Relaxed structures: Fm-3m KBr(110) on F-43m InSb(110)

1 cell of KBr(110) on 1 of InSb(110), with [1-10] along [1-10]; the film is strained by −0.3% and −0.3% in the plane and +0.3% along its normal. The learned potential PET-MAD placed the film on the substrate, for up to three pairs of terminations. DFT then relaxed up to 6 Å on each side of the interface, with the rest of the substrate held and the rest of the film rigid, and the same atoms of each slab alone.

The interface (8 Br, 10 In, 8 K and 10 Sb atoms), relaxed in r2SCAN+rVV10:
36
Lattice="4.6157 0 0 0 6.5275 0 0 0 53.76" pbc="T T F"
Sb 0 5.098 7.003
In 2.305 3.734 7.82
In 0.006 6.472 9.504
Sb 2.314 1.583 9.598
In 2.308 3.264 11.873
Sb 0 4.896 11.873
In 0 0 14.181
Sb 2.308 1.632 14.181
In 2.308 3.264 16.488
Sb 0 4.896 16.488
In 0 0 18.796
Sb 2.308 1.632 18.796
In 2.308 3.264 21.104
Sb 0 4.896 21.104
In 0 0 23.412
Sb 2.308 1.632 23.412
In 2.298 3.223 25.743
Sb 4.608 4.853 25.691
In 4.604 0.266 27.712
Sb 2.298 1.81 28.154
Br 4.611 5.742 30.436
K 4.606 2.557 30.686
K 2.31 5.804 32.803
Br 2.3 2.539 32.916
K 4.611 2.548 35.185
Br 4.611 5.812 35.185
Br 2.303 2.548 37.507
K 2.303 5.812 37.507
K 4.611 2.548 39.828
Br 4.611 5.812 39.828
Br 2.303 2.548 42.15
K 2.303 5.812 42.15
K 0 2.549 44.515
Br 4.608 5.814 44.48
K 2.296 5.806 46.694
Br 2.315 2.545 46.757

The strained slab of Fm-3m KBr(110) alone (8 Br and 8 K atoms), relaxed in r2SCAN+rVV10:
16
Lattice="4.6157 0 0 0 6.5275 0 0 0 30.24" pbc="T T F"
Br 0.004 5.807 7.032
K 4.606 2.541 7.093
Br 2.3 2.547 9.307
K 2.306 5.81 9.272
K 4.611 2.548 11.637
Br 4.611 5.812 11.637
Br 2.303 2.548 13.958
K 2.303 5.812 13.958
K 4.611 2.548 16.28
Br 4.611 5.812 16.28
Br 2.303 2.548 18.601
K 2.303 5.812 18.601
Br 4.608 5.814 20.931
K 0 2.549 20.967
K 2.296 5.806 23.146
Br 2.315 2.545 23.208
